Relaxed surfaces of ScTi2N3 (P-3m1)

Miller indices refer to the conventional cell with roughly a = 3.0 Å, c = 7.5 Å. A slab's termination, or an adsorbate's site, needn't be the most stable one. Unless it was free, the lattice is the bulk crystal's, which may come from another functional.

A (01-12) slab (12 N, 4 Sc and 8 Ti atoms), relaxed in r2SCAN:
24
Lattice="3.0502 0 0 0 9.1418 0 0 0 21.4631" pbc="T T F"
N 1.525 1.628 7.449
N 1.525 4.588 7.502
N 1.525 7.53 7.508
Sc 0 9.132 7.479
Ti 0 3.119 7.634
Ti 0 6.055 7.688
N 0 3.112 9.594
N 0 6.103 9.649
N 0 9.076 9.617
Sc 1.525 1.495 9.67
Ti 1.525 4.627 9.671
Ti 1.525 7.606 9.713
Ti 0 6.116 11.75
Sc 0 3.084 11.793
N 1.525 4.645 11.846
N 1.525 7.618 11.814
Ti 0 9.095 11.792
N 1.525 1.468 11.869
Ti 1.525 1.461 13.829
Ti 1.525 7.667 13.776
N 0 2.952 14.014
Sc 1.525 4.59 13.984
N 0 6.191 13.955
N 0 9.134 13.961

A (01-12) slab with Cl added as an adsorbate (1 Cl, 24 N, 8 Sc and 16 Ti atoms), relaxed in r2SCAN with the first 24 atoms held:
49
Lattice="6.1005 0 0 0 9.1418 0 0 0 21.4631" pbc="T T F"
N 1.525 1.628 6.199
N 4.575 1.628 6.199
Sc 0 9.132 6.229
Sc 3.05 9.132 6.229
N 1.525 4.588 6.252
N 4.575 4.588 6.252
N 1.525 7.53 6.258
N 4.575 7.53 6.258
Ti 0 3.119 6.384
Ti 3.05 3.119 6.384
Ti 0 6.055 6.438
Ti 3.05 6.055 6.438
N 0 3.112 8.344
N 3.05 3.112 8.344
Sc 1.525 1.495 8.42
Sc 4.575 1.495 8.42
Ti 1.525 4.627 8.421
Ti 4.575 4.627 8.421
N 0 6.103 8.399
N 3.05 6.103 8.399
N 0 9.076 8.367
N 3.05 9.076 8.367
Ti 1.525 7.606 8.463
Ti 4.575 7.606 8.463
Ti 0 6.1 10.524
Ti 3.05 6.085 10.525
Ti 0 9.091 10.525
Ti 3.05 9.088 10.522
N 1.529 1.46 10.616
N 4.571 1.46 10.616
Sc 0 3.1 10.555
Sc 3.05 3.105 10.571
N 1.528 4.648 10.619
N 4.573 4.648 10.619
N 1.528 7.614 10.564
N 4.572 7.614 10.564
Ti 1.524 7.648 12.519
Ti 4.576 7.648 12.519
Ti 1.516 1.457 12.571
Ti 4.584 1.457 12.571
N 0 6.229 12.581
N 0 2.867 12.677
N 3.05 6.177 12.717
N 0 9.119 12.682
N 3.05 9.122 12.678
N 3.05 2.94 12.782
Sc 1.493 4.575 12.923
Sc 4.608 4.575 12.923
Cl 0 4.647 15.108

A (01-12) slab with Cl added as an adsorbate (1 Cl, 24 N, 8 Sc and 16 Ti atoms), relaxed in r2SCAN with the first 24 atoms held:
49
Lattice="6.1005 0 0 0 9.1418 0 0 0 21.4631" pbc="T T F"
N 1.525 1.628 6.199
N 4.575 1.628 6.199
Sc 0 9.132 6.229
Sc 3.05 9.132 6.229
N 1.525 4.588 6.252
N 4.575 4.588 6.252
N 1.525 7.53 6.258
N 4.575 7.53 6.258
Ti 0 3.119 6.384
Ti 3.05 3.119 6.384
Ti 0 6.055 6.438
Ti 3.05 6.055 6.438
N 0 3.112 8.344
N 3.05 3.112 8.344
Sc 1.525 1.495 8.42
Sc 4.575 1.495 8.42
Ti 1.525 4.627 8.421
Ti 4.575 4.627 8.421
N 0 6.103 8.399
N 3.05 6.103 8.399
N 0 9.076 8.367
N 3.05 9.076 8.367
Ti 1.525 7.606 8.463
Ti 4.575 7.606 8.463
Ti 0.014 6.097 10.521
Ti 3.037 6.098 10.521
Ti 0.003 9.09 10.53
Ti 3.048 9.09 10.53
N 1.525 1.461 10.623
N 4.576 1.462 10.619
Sc 0.011 3.098 10.559
Sc 3.04 3.098 10.559
N 4.576 4.644 10.608
N 1.525 4.651 10.585
N 1.525 7.613 10.57
N 4.576 7.617 10.566
Ti 1.526 7.637 12.533
Ti 4.576 7.652 12.522
Ti 1.526 1.452 12.583
Ti 4.576 1.472 12.576
N 3.062 6.195 12.648
N 3.065 2.914 12.734
N 6.087 2.916 12.737
N 6.091 6.194 12.653
N 0.002 9.121 12.684
N 3.049 9.122 12.684
Sc 4.575 4.585 12.784
Sc 1.526 4.563 13.001
Cl 1.569 4.709 15.374

A (01-12) slab (24 N, 8 Sc and 16 Ti atoms), relaxed in HSE06+D4 with the first 24 atoms held:
48
Lattice="6.1005 0 0 0 9.1418 0 0 0 21.4631" pbc="T T F"
N 1.525 1.628 6.199
N 4.575 1.628 6.199
Sc 0 9.132 6.229
Sc 3.05 9.132 6.229
N 1.525 4.588 6.252
N 4.575 4.588 6.252
N 1.525 7.53 6.258
N 4.575 7.53 6.258
Ti 0 3.119 6.384
Ti 3.05 3.119 6.384
Ti 0 6.055 6.438
Ti 3.05 6.055 6.438
N 0 3.112 8.344
N 3.05 3.112 8.344
Sc 1.525 1.495 8.42
Sc 4.575 1.495 8.42
Ti 1.525 4.627 8.421
Ti 4.575 4.627 8.421
N 0 6.103 8.399
N 3.05 6.103 8.399
N 0 9.076 8.367
N 3.05 9.076 8.367
Ti 1.525 7.606 8.463
Ti 4.575 7.606 8.463
Sc 0 3.084 10.506
Sc 3.05 3.084 10.506
Ti 0 6.104 10.454
Ti 3.05 6.104 10.454
N 1.525 7.612 10.529
N 4.575 7.612 10.529
Ti 0 9.087 10.5
Ti 3.05 9.087 10.5
N 1.525 1.46 10.585
N 4.575 1.46 10.585
N 1.525 4.645 10.566
N 4.575 4.645 10.566
Ti 1.525 1.441 12.512
Ti 4.575 1.441 12.512
Ti 1.525 7.664 12.455
Ti 4.575 7.664 12.455
N 0 6.187 12.642
N 3.05 6.187 12.642
N 0 2.938 12.699
N 3.05 2.938 12.699
Sc 1.525 4.591 12.672
Sc 4.575 4.591 12.672
N 0 9.13 12.653
N 3.05 9.13 12.653

A (01-12) slab with Cl added as an adsorbate (1 Cl, 24 N, 8 Sc and 16 Ti atoms), relaxed in HSE06+D4 with the first 24 atoms held:
49
Lattice="6.1005 0 0 0 9.1418 0 0 0 21.4631" pbc="T T F"
N 1.525 1.628 6.199
N 4.575 1.628 6.199
Sc 0 9.132 6.229
Sc 3.05 9.132 6.229
N 1.525 4.588 6.252
N 4.575 4.588 6.252
N 1.525 7.53 6.258
N 4.575 7.53 6.258
Ti 0 3.119 6.384
Ti 3.05 3.119 6.384
Ti 0 6.055 6.438
Ti 3.05 6.055 6.438
N 0 3.112 8.344
N 3.05 3.112 8.344
Sc 1.525 1.495 8.42
Sc 4.575 1.495 8.42
Ti 1.525 4.627 8.421
Ti 4.575 4.627 8.421
N 0 6.103 8.399
N 3.05 6.103 8.399
N 0 9.076 8.367
N 3.05 9.076 8.367
Ti 1.525 7.606 8.463
Ti 4.575 7.606 8.463
Sc 0 3.102 10.519
Sc 3.05 3.107 10.535
Ti 0 6.095 10.486
Ti 3.05 6.081 10.485
N 1.527 7.609 10.529
N 4.573 7.609 10.529
Ti 0 9.079 10.492
Ti 3.05 9.078 10.488
N 1.529 1.454 10.583
N 4.571 1.454 10.583
N 1.526 4.648 10.594
N 4.574 4.648 10.594
Ti 1.513 1.443 12.508
Ti 4.588 1.443 12.508
N 0 6.234 12.52
Ti 1.523 7.652 12.454
Ti 4.577 7.652 12.454
N 0 2.845 12.615
N 3.05 6.177 12.649
N 0 9.118 12.63
N 3.05 9.122 12.626
N 3.05 2.929 12.715
Sc 1.496 4.578 12.844
Sc 4.604 4.578 12.844
Cl 0 4.638 15.015
